Relaxed structures from a DFT study of an O vacancy near the interface of Al2O3 on Si(001)

They can include metastable forms and reference structures, such as a clean host or a free molecule. Learned potentials proposed many of the starting structures, and made any amorphous part.

A periodic cell (Al54H4O92Si104, charge +1, net moment 1 μB), relaxed in HSE06:
254
Lattice="10.8885 0 0 0 10.8885 0 0.0498 0.3116 31.9149" pbc="T T T"
O 1.441 4.212 0.048
O 4.014 7.05 0.121
Si 0.229 5.264 0.544
Si 5.093 5.888 0.544
Si 5.987 10.402 0.505
Si 8.353 2.553 0.557
Si 10.681 0.422 0.7
Si 2.543 3.158 0.73
Si 3.023 8.212 0.723
Si 7.716 8.738 0.667
Si 1.372 6.925 1.832
Si 6.855 1.305 1.852
Si 9.551 4.134 1.888
Si 6.786 6.943 1.86
Si 9.48 9.67 1.902
Si 1.41 1.523 1.992
Si 4.098 4.309 2
Si 4.291 9.644 2.004
Si 5.507 2.803 3.17
Si 8.191 5.558 3.179
Si 0.021 8.282 3.192
Si 2.829 0.119 3.252
Si 10.876 2.828 3.349
Si 2.701 5.625 3.333
Si 8.195 0.107 3.365
Si 5.523 8.239 3.388
Si 4.15 1.498 4.616
Si 6.85 4.178 4.564
Si 9.549 6.92 4.58
Si 1.41 9.634 4.572
Si 9.554 1.465 4.708
Si 1.376 4.212 4.666
Si 4.097 6.923 4.697
Si 6.87 9.607 4.722
Si 0.066 0.086 5.984
Si 5.483 0.12 6.01
Si 2.765 2.833 5.984
Si 8.185 2.853 6.006
Si 5.487 5.521 5.968
Si 0.014 5.577 5.995
Si 8.237 8.245 6.03
Si 2.739 8.296 6.008
Si 4.132 4.179 7.343
Si 1.414 1.454 7.352
Si 6.847 1.477 7.379
Si 9.558 4.204 7.365
Si 1.392 6.92 7.37
Si 6.845 6.879 7.355
Si 4.11 9.642 7.366
Si 9.605 9.624 7.361
Si 2.755 0.095 8.735
Si 8.238 0.1 8.712
Si 0.038 2.816 8.705
Si 5.476 2.837 8.725
Si 2.778 5.537 8.7
Si 8.205 5.546 8.737
Si 0.05 8.281 8.739
Si 5.483 8.261 8.705
Si 4.128 1.455 10.066
Si 9.584 1.455 10.106
Si 1.414 4.169 10.057
Si 6.849 4.182 10.093
Si 4.139 6.885 10.08
Si 9.562 6.934 10.081
Si 1.398 9.626 10.12
Si 6.871 9.616 10.059
Si 5.531 0.119 11.392
Si 2.753 2.781 11.419
Si 8.189 2.804 11.449
Si 0.052 5.559 11.38
Si 2.766 8.229 11.433
Si 5.535 5.566 11.466
Si 8.204 8.272 11.469
Si 0.041 10.982 11.504
Si 4.169 4.119 12.714
Si 9.555 4.235 12.716
Si 4.196 9.604 12.687
Si 6.855 1.429 12.849
Si 1.385 6.871 12.799
Si 1.431 1.446 12.862
Si 6.892 6.921 12.894
Si 9.521 9.636 12.873
Si 2.813 5.453 14.02
Si 10.86 2.883 14.06
Si 2.881 10.884 14.086
Si 5.489 2.814 14.163
Si 8.288 5.519 14.216
Si 10.885 8.218 14.166
Si 5.509 8.366 14.159
Si 8.161 10.99 14.303
Si 4.138 6.868 15.304
Si 1.451 4.12 15.385
Si 1.443 9.564 15.41
Si 4.174 1.385 15.517
Si 9.53 1.612 15.53
Si 6.878 4.145 15.535
Si 9.574 6.919 15.675
Si 6.771 9.652 15.755
Si 0.499 0.544 16.406
Si 2.215 2.168 16.416
Si 5.738 5.839 16.647
Si 0.426 5.714 16.72
Si 2.659 8.017 16.665
Si 8.035 2.711 17.037
Si 7.97 8.065 17.038
Si 5.654 0.445 17.105
O 6.855 6.869 17.341
O 1.559 6.856 17.432
O 7.034 1.388 17.55
H 4.973 5.245 17.758
O 3.615 8.669 17.777
H 0.193 0.297 17.857
O 2.359 2.296 18.123
O 0.273 4.954 18.233
O 8.565 8.714 18.402
O 8.429 3.331 18.467
O 5.231 0.449 18.758
Al 1.229 3.531 18.801
Al 1.661 0.848 19.183
Al 1.313 6.281 19.254
O 1.568 10.034 19.313
Al 7.085 0.948 19.414
Al 3.812 8.359 19.445
O 8.868 0.651 19.628
O 0.445 2.148 19.599
O 2.239 4.726 19.673
O 5.487 7.68 19.657
O 5.2 4.853 19.821
O 7.914 5.609 19.875
Al 8.707 9.652 19.892
O 2.336 7.555 19.983
Al 7.84 3.793 20.122
Al 6.241 6.162 20.065
O 10.797 7.009 20.101
O 6.689 2.407 20.294
O 7.005 10.213 20.304
Al 4.417 0.323 20.401
Al 0.957 8.796 20.4
O 2.849 1.127 20.5
Al 9.953 1.658 20.584
Al 3.754 4.534 20.607
Al 9.152 6.633 20.706
O 4.329 9.509 20.675
O 10.225 9.544 20.773
Al 6.062 8.824 20.928
O 9.326 3.263 21.143
O 8.118 8.097 21.088
O 4.036 3.114 21.631
O 5.312 0.814 21.841
O 6.149 6.575 21.826
O 10.628 0.929 22.023
Al 2.576 2.105 21.951
Al 5.855 2.572 22.019
O 1.354 3.49 22.038
O 7.007 4.075 22.048
O 3.38 5.625 22.014
O 1.384 9.244 22.148
O 9.232 5.64 22.186
Al 10.521 4.348 22.333
Al 10.6 10.017 22.494
O 6.236 9.172 22.701
Al 4.679 6.523 22.76
Al 6.707 10.98 22.84
O 7.425 1.703 22.866
Al 8.19 8.442 22.879
Al 8.322 3.157 23.026
Al 2.177 4.775 22.968
Al 7.168 5.579 23.125
O 0.708 5.672 23.081
O 9.988 8.323 23.196
O 8.375 10.226 23.191
O 2.04 1.192 23.336
O 4.003 8.007 23.282
Al 2.451 8.807 23.428
O 10.063 3.09 23.564
Al 0.267 1.64 23.691
O 5.332 2.77 23.921
O 5.445 5.563 23.994
Al 10.901 7.045 23.994
O 7.65 7.144 23.953
Al 5.006 9.255 24.239
O 10.677 10.827 24.246
O 7.975 4.393 24.31
O 2.929 4.058 24.351
O 5.801 10.882 24.448
O 3.256 9.956 24.529
O 1.485 7.898 24.606
Al 4.686 4.191 24.677
Al 9.056 10.482 24.826
Al 2.221 0.509 25.088
Al 5.129 1.466 25.054
O 1.019 1.992 25.434
O 10.249 6.171 25.374
Al 8.863 5.091 25.625
O 5.681 8.332 25.625
O 3.494 1.644 25.668
Al 7.359 7.685 25.652
O 8.503 9.052 25.669
Al 2.297 3.174 25.881
O 8.517 0.616 26.163
Al 1.951 8.402 26.278
O 4.425 4.331 26.446
O 7.69 6.104 26.441
O 1.5 10.206 26.411
O 5.889 2.044 26.549
O 1.835 4.933 26.486
O 9.859 4.224 26.818
O 3.446 7.439 26.765
Al 0.27 5.717 26.937
Al 3.36 5.697 27.073
Al 7.348 1.379 27.193
O 0.766 7.494 27.214
Al 8.209 9.759 27.348
Al 5.173 8.117 27.414
Al 4.708 2.858 27.666
O 7.24 8.281 27.65
Al 0.429 10.862 27.722
O 2.715 2.903 27.751
O 9.938 9.72 27.883
Al 9.679 2.973 28.014
O 7.965 2.648 28.186
Al 7.598 6.58 28.176
O 7.044 10.884 28.209
O 10.609 1.503 28.341
O 5.638 6.545 28.255
O 4.681 9.434 28.367
O 9.419 6.869 28.531
Al 10.595 8.138 28.489
O 0.522 5.197 28.68
O 4.422 1.35 28.756
O 3.304 5.273 28.845
O 5.592 3.782 28.928
O 1.797 10.93 28.926
Al 2.694 1.535 28.959
Al 1.904 4.178 28.957
Al 5.447 10.749 29.134
O 7.952 5.213 29.289
Al 4.994 5.4 29.42
Al 7.268 3.631 29.542
Al 9.807 5.393 29.635
O 9.914 3.504 29.692
O 1.642 2.665 29.916
O 0.513 8.619 29.869
Al 10.837 2.052 30.206
Al 1.392 9.939 30.387
O 5.697 10.903 30.845
O 0.402 0.423 31.05
O 5.513 5.538 31.033
O 7.535 3.146 31.154
O 10.31 5.993 31.17
H 8.19 8.668 31.2
O 2.606 9.554 31.49
H 3.398 2.836 31.563
O 9.775 1.961 31.884

A periodic cell (Al108H8O185Si208, charge +2), relaxed in HSE06:
509
Lattice="10.8885 10.8885 0 -10.8885 10.8885 0 0.0498 0.3116 31.9149" pbc="T T T"
O 1.443 4.229 0.065
O -6.868 7.079 0.125
O 4.02 7.082 0.12
O 1.443 15.124 0.061
Si 0.237 5.287 0.547
Si -5.79 5.915 0.544
Si 5.096 5.915 0.535
Si -4.893 10.431 0.502
Si 5.999 10.426 0.506
Si -2.528 13.471 0.547
Si 0.231 16.177 0.54
Si -2.515 2.574 0.554
Si -0.194 0.442 0.692
Si 2.55 3.176 0.73
Si -7.859 8.241 0.722
Si 3.029 8.242 0.721
Si -3.168 8.768 0.659
Si 7.724 8.766 0.66
Si -0.204 11.341 0.691
Si 2.548 14.07 0.726
Si -4.099 6.974 1.85
Si 1.375 6.956 1.819
Si 6.788 6.972 1.844
Si -4.022 12.224 1.841
Si 6.87 12.221 1.844
Si 1.371 17.843 1.817
Si -1.332 4.162 1.886
Si -1.407 9.704 1.892
Si 9.484 9.7 1.895
Si -1.336 15.053 1.88
Si 1.416 1.544 1.988
Si 4.099 4.339 1.991
Si -6.589 9.667 2
Si 4.3 9.668 2.001
Si 1.412 12.438 1.984
Si 4.098 15.226 1.994
Si -2.698 5.588 3.171
Si 0.023 8.313 3.18
Si -8.054 11.031 3.246
Si 2.832 11.035 3.241
Si -5.378 13.721 3.156
Si 5.511 13.719 3.158
Si -2.699 16.478 3.169
Si 0.024 19.199 3.183
Si -0.009 2.853 3.34
Si 2.7 5.656 3.321
Si -0.012 13.745 3.336
Si 2.698 16.543 3.32
Si -5.361 8.264 3.382
Si 5.529 8.262 3.378
Si -2.693 11.026 3.357
Si 8.198 11.023 3.36
Si -4.042 4.209 4.549
Si -4.041 15.098 4.546
Si 1.374 4.243 4.648
Si -1.341 6.954 4.563
Si -9.479 9.664 4.56
Si 1.409 9.667 4.556
Si -6.739 12.42 4.601
Si 4.148 12.419 4.601
Si 1.371 15.132 4.649
Si -1.342 17.84 4.565
Si -1.335 1.496 4.696
Si -6.796 6.954 4.682
Si 4.096 6.955 4.68
Si -4.018 9.639 4.708
Si 6.871 9.635 4.709
Si -1.336 12.387 4.693
Si 5.484 5.553 5.95
Si 0.063 0.117 5.971
Si -2.709 2.885 5.989
Si 2.763 2.868 5.967
Si -5.407 5.552 5.953
Si 0.011 5.61 5.974
Si -8.153 8.328 5.994
Si -2.652 8.278 6.014
Si 2.738 8.332 5.987
Si -5.408 11.042 5.993
Si 0.063 11.008 5.967
Si 5.478 11.04 5.992
Si -2.708 13.777 5.988
Si 2.76 13.756 5.968
Si 0.01 16.497 5.977
Si -2.653 19.163 6.017
Si 1.408 1.492 7.329
Si -1.336 4.239 7.338
Si 4.126 4.219 7.321
Si -4.05 6.915 7.331
Si 6.837 6.911 7.335
Si 1.389 6.959 7.34
Si -6.784 9.679 7.343
Si -1.289 9.661 7.339
Si 4.104 9.678 7.345
Si 9.598 9.657 7.343
Si 1.405 12.38 7.332
Si -1.337 15.127 7.342
Si 4.122 15.105 7.325
Si 1.383 17.844 7.348
Si -4.048 12.402 7.355
Si 6.838 12.397 7.356
Si 0.028 2.854 8.682
Si -2.689 5.581 8.709
Si 2.772 5.584 8.676
Si -5.411 8.299 8.683
Si 0.047 8.318 8.709
Si 5.475 8.295 8.684
Si -8.14 11.022 8.709
Si -2.659 11.027 8.689
Si 2.744 11.019 8.71
Si 8.223 11.019 8.691
Si 0.023 13.74 8.687
Si -5.419 13.766 8.697
Si 5.463 13.758 8.699
Si -2.688 16.469 8.714
Si 2.765 16.465 8.685
Si 0.041 19.204 8.72
Si 1.404 4.219 10.021
Si -1.329 6.97 10.041
Si 6.856 9.649 10.04
Si -4.027 9.659 10.032
Si -6.772 12.39 10.03
Si 4.11 12.382 10.038
Si 1.391 15.102 10.033
Si -1.32 1.491 10.074
Si -4.048 4.215 10.053
Si -6.763 6.934 10.057
Si 4.128 6.929 10.063
Si -9.499 9.669 10.088
Si 1.385 9.665 10.091
Si -1.323 12.382 10.088
Si -4.043 15.102 10.062
Si -1.343 17.863 10.055
Si 2.743 2.836 11.381
Si -5.365 5.595 11.422
Si 0.042 5.602 11.353
Si -8.13 8.291 11.416
Si -2.68 8.309 11.428
Si 2.75 8.282 11.416
Si 5.502 11.039 11.366
Si -5.367 11.063 11.359
Si -2.719 13.73 11.442
Si 2.725 13.705 11.389
Si 8.165 13.723 11.42
Si -5.35 16.491 11.43
Si 0.029 16.494 11.361
Si 0.023 0.128 11.47
Si 8.193 8.308 11.456
Si 0.021 11.011 11.479
Si -1.343 4.258 12.669
Si -6.71 9.694 12.663
Si 4.16 9.665 12.683
Si -6.707 15.044 12.669
Si 4.146 15.049 12.666
Si -1.362 15.173 12.697
Si -3.995 6.949 12.825
Si 1.371 6.918 12.774
Si 9.514 9.677 12.848
Si 6.823 12.345 12.816
Si -9.484 12.39 12.802
Si -4.06 12.353 12.847
Si 1.394 12.374 12.832
Si 1.358 17.829 12.763
Si -1.379 9.664 12.851
Si -4.01 17.838 12.871
Si -0.056 2.917 14.04
Si 2.835 5.498 13.961
Si -0.063 13.819 14.042
Si 2.792 16.391 13.959
Si -5.349 8.426 14.077
Si 5.482 8.399 14.129
Si 2.832 10.937 14.104
Si -8.024 10.994 14.07
Si 5.414 13.71 14.127
Si -2.622 5.531 14.171
Si -0.029 8.254 14.17
Si -5.43 13.751 14.173
Si -2.613 16.451 14.229
Si -0.013 19.174 14.171
Si -2.739 11.005 14.291
Si 8.133 11.018 14.274
Si -6.802 7.01 15.173
Si 1.482 4.151 15.296
Si 4.116 6.914 15.282
Si 1.415 15.091 15.333
Si 1.401 9.618 15.433
Si -9.449 9.685 15.375
Si -1.398 1.638 15.509
Si -1.383 12.526 15.51
Si 6.838 15.019 15.456
Si -4.041 15.074 15.544
Si 4.083 12.344 15.56
Si -6.775 12.368 15.564
Si -1.313 6.874 15.653
Si -4.135 9.652 15.745
Si 6.739 9.671 15.716
Si -1.305 17.842 15.676
Si 0.463 0.616 16.425
Si -5.244 5.868 16.423
Si 0.467 11.497 16.441
Si 2.154 13.212 16.546
Si -8.72 13.176 16.589
Si 2.678 19.043 16.623
Si 0.494 5.694 16.691
Si 5.695 5.882 16.661
Si 2.619 8.033 16.669
Si 0.518 16.725 16.728
Si -2.906 8.038 17.028
Si 7.954 8.102 17.031
Si -2.9 13.599 17.043
Si 7.938 13.586 17.018
Si -5.286 11.334 17.118
Si 5.58 11.311 17.103
O 1.581 17.924 17.148
O -4.058 17.797 17.316
O -4.131 6.819 17.381
O 1.538 6.882 17.393
O -3.868 12.233 17.523
O 6.955 12.255 17.504
H 4.905 16.268 17.64
H 4.907 5.324 17.774
O 3.578 8.62 17.809
O -7.242 8.659 17.8
H 0.136 0.34 17.854
H 0.132 11.262 17.873
O 0.417 4.87 18.092
O 2.223 13.381 18.205
O 0.452 15.98 18.177
O 2.192 2.378 18.251
O -2.669 3.366 18.43
O -2.307 8.606 18.405
O 8.505 8.781 18.38
O -2.533 14.199 18.473
O -5.719 11.327 18.728
O 5.189 11.264 18.747
Al -4.742 6.105 19.043
O 1.713 10.244 19.247
Al 1.082 3.673 19.318
O -9.351 10.077 19.28
Al -9.266 11.79 19.293
Al 1.743 11.954 19.267
Al 1.036 14.632 19.267
Al 1.412 6.077 19.352
Al -3.774 11.768 19.401
Al 7.026 11.777 19.41
O 2.604 4.733 19.458
Al -7.16 8.312 19.485
Al 3.77 8.306 19.471
O -1.998 11.422 19.648
O 8.781 11.525 19.605
O 0.354 2.107 19.728
O -3.147 5.609 19.671
O -5.49 7.544 19.711
O 5.421 7.619 19.663
O 0.397 13.026 19.702
O 5.386 15.586 19.676
O 2.476 15.651 19.667
Al 1.158 17.031 19.729
O -5.414 15.619 19.813
Al -2.157 9.558 19.907
Al 8.664 9.63 19.93
O -2.906 16.499 19.867
O 2.091 7.627 19.963
O 2.251 18.434 20.031
Al -3.329 3.786 20.092
O -3.927 10.117 20.139
Al -3.181 14.668 20.142
Al -4.561 17.062 20.053
O -0.182 18.192 20.063
O 6.924 10.16 20.312
O -4.217 13.181 20.303
O 6.574 13.189 20.318
O 0.31 5.118 20.419
Al 1.169 9.142 20.431
Al -6.436 11.172 20.412
Al 0.87 19.74 20.363
Al 4.464 11.152 20.462
O -7.991 11.986 20.526
O 2.964 12.076 20.546
O 0.157 15.709 20.509
Al -1.077 1.646 20.63
Al 3.959 4.463 20.55
Al -0.996 12.499 20.625
Al 3.944 15.388 20.575
O -0.559 9.366 20.713
O 4.269 9.441 20.719
O -6.546 9.462 20.67
Al -1.671 17.469 20.721
O -0.701 20.577 20.802
Al -4.825 8.781 20.929
Al 6.056 8.73 20.998
O -1.783 3.248 21.065
Al -2.879 6.474 21.108
O -2.751 18.987 21.085
O -2.829 8.22 21.16
O -1.76 14.003 21.165
O -6.69 13.951 21.587
O 4.192 14.013 21.672
O 6.182 6.642 21.799
O 1.592 3.438 21.916
O 3.475 5.601 21.926
O -4.511 6.561 21.929
O -5.551 11.632 21.878
O 5.296 11.643 21.949
Al -0.397 4.603 21.981
O -0.25 11.721 22.001
Al -8.152 12.981 21.981
Al -4.979 13.411 22.05
O -3.898 14.959 22.035
O 3.543 16.484 21.996
O -0.363 0.974 22.078
Al 2.783 12.976 22.062
Al 5.894 13.41 22.104
O 6.95 14.951 22.091
O 1.39 20.173 22.125
O 1.468 9.349 22.189
O 1.552 14.249 22.17
Al -0.286 15.304 22.16
O -1.9 5.655 22.268
O -1.725 16.556 22.269
Al -0.267 9.976 22.539
Al -0.269 20.955 22.52
Al -6.072 6.521 22.74
O -4.635 9.175 22.732
O 6.25 9.172 22.744
Al 4.726 6.502 22.756
Al -2.474 3.189 22.912
Al 2.182 4.791 22.861
Al -4.184 10.985 22.929
Al 6.746 10.97 22.91
O -3.466 12.596 22.931
O 7.473 12.591 22.878
Al -2.488 14.038 22.947
Al 2.275 15.656 22.943
Al -2.632 19.321 22.884
O 0.722 5.735 23.009
Al -2.707 8.485 23.002
O 0.806 16.579 23.038
Al -3.601 16.463 23.098
O -0.885 8.341 23.227
O 8.405 10.211 23.241
O -2.499 10.258 23.236
O -0.848 19.216 23.194
O -0.704 3.273 23.329
Al -3.702 5.506 23.331
O -6.841 7.982 23.259
O 4.029 7.979 23.297
O 2.133 11.979 23.349
O -8.83 12.073 23.309
Al -8.414 8.789 23.379
O -0.73 14.006 23.433
Al 2.505 8.817 23.471
Al 0.294 1.766 23.607
Al 0.362 12.565 23.61
O -5.588 13.63 23.931
Al 0.048 7.045 24.002
O 5.36 13.634 23.987
O -5.374 16.439 23.968
Al 0.061 17.909 23.962
O -3.204 18.045 23.962
O -3.194 7.152 24.065
O 5.483 16.463 24.061
O 2.94 4.134 24.306
Al -5.89 9.24 24.266
Al 5.053 9.235 24.27
O -0.169 10.857 24.254
O -2.863 15.239 24.294
O -0.148 21.762 24.266
O -2.875 4.292 24.386
O 2.99 14.989 24.388
O -7.643 9.932 24.522
O -5.098 10.868 24.51
O 5.85 10.865 24.52
O 1.501 7.92 24.614
O 3.308 9.914 24.616
Al -6.184 15.092 24.642
O 1.519 18.781 24.583
Al 4.73 15.073 24.721
Al -1.783 10.547 24.856
Al 9.127 10.485 24.856
Al -8.731 11.401 25.04
Al 2.244 11.395 25.106
Al -5.799 12.346 25.077
Al 5.155 12.331 25.113
O 0.998 2.078 25.364
O -0.605 6.179 25.384
O 1.061 12.908 25.389
O -0.593 17.047 25.351
Al -1.982 5.084 25.645
O 5.729 8.313 25.644
Al -1.987 15.969 25.593
Al -3.495 7.716 25.738
Al 7.414 7.687 25.653
O -5.192 8.336 25.66
O -2.367 9.111 25.687
O 8.567 9.05 25.702
O -7.441 12.528 25.652
O 3.517 12.525 25.704
Al 2.305 3.209 25.825
Al 2.325 14.073 25.873
O 8.563 11.495 26.202
O -2.326 11.557 26.195
Al 1.963 19.308 26.246
Al 1.989 8.427 26.282
O -9.394 10.223 26.407
O 1.512 10.226 26.427
O -6.447 15.226 26.421
O -3.143 16.995 26.438
O 1.861 4.95 26.497
O -3.156 6.1 26.478
O 4.469 15.23 26.487
O 1.86 15.819 26.52
O -5.017 12.929 26.558
O 5.913 12.926 26.596
O -0.981 4.241 26.843
O 3.476 7.455 26.765
O -1.002 15.122 26.815
O 3.457 18.34 26.774
Al 0.304 5.741 26.945
Al 0.289 16.616 26.927
Al 3.396 5.713 27.054
Al 3.384 16.596 27.077
O 0.797 7.521 27.224
Al -3.542 12.291 27.187
Al 7.385 12.27 27.214
O 0.784 18.398 27.2
Al -5.729 8.124 27.426
Al 5.213 8.126 27.419
Al -2.649 9.79 27.371
Al 8.243 9.764 27.367
O -3.596 8.293 27.662
O 7.269 8.291 27.671
Al -10.445 10.868 27.728
Al 0.447 10.881 27.729
O -8.157 13.802 27.733
Al -6.178 13.772 27.662
Al 4.731 13.757 27.691
O 2.738 13.797 27.757
O -0.925 9.74 27.914
O -0.923 20.618 27.929
Al -1.18 2.986 28.02
Al -1.203 13.872 28.001
O 5.667 6.549 28.245
Al -3.258 6.591 28.201
O -3.832 10.905 28.212
O 7.075 10.891 28.236
O 7.997 13.55 28.197
O -2.917 13.555 28.182
Al -3.258 17.477 28.168
O -0.248 1.519 28.345
O -5.223 6.57 28.275
O -0.258 12.413 28.341
O -6.188 9.441 28.39
O 4.708 9.441 28.371
Al -0.261 8.152 28.506
O -1.443 17.772 28.54
Al -0.254 19.028 28.498
O -1.439 6.887 28.554
O 0.553 5.225 28.693
O 0.536 16.107 28.683
O 3.333 5.286 28.829
O -6.454 12.256 28.76
O 4.438 12.25 28.783
Al 1.933 4.191 28.915
O -9.074 10.941 28.927
O 1.81 10.949 28.938
Al -8.181 12.438 28.94
O -5.282 14.685 28.926
Al 1.921 15.083 28.922
O 3.326 16.177 28.852
Al 2.711 12.441 28.968
O 5.617 14.683 28.951
Al -5.43 10.772 29.133
Al 5.468 10.76 29.136
O -2.909 5.228 29.314
O -2.921 16.118 29.293
Al 5.015 5.415 29.41
Al 5.014 16.302 29.425
Al -3.606 14.537 29.533
Al 7.295 14.534 29.544
Al -1.051 5.408 29.638
Al -1.066 16.295 29.627
O -0.945 3.519 29.699
O -0.97 14.406 29.684
O 1.672 2.687 29.908
O 0.537 8.625 29.897
O 1.656 13.581 29.916
O 0.563 19.494 29.882
Al -0.016 2.071 30.198
Al -0.033 12.966 30.19
Al -9.476 9.951 30.382
Al 1.402 9.961 30.392
O -5.179 10.931 30.846
O 5.707 10.917 30.851
O -10.473 11.326 31.047
O 0.404 11.336 31.048
O -5.374 16.449 31.031
O 5.523 16.449 31.043
O -0.575 6.013 31.181
H -2.693 8.698 31.194
H 8.201 8.7 31.194
O 7.549 14.045 31.159
O -3.353 14.055 31.151
O -0.583 16.896 31.172
O -8.267 9.599 31.504
O 2.616 9.602 31.506
H -7.482 13.741 31.568
H 3.406 13.746 31.565
O -1.094 1.984 31.89
O -1.106 12.881 31.885
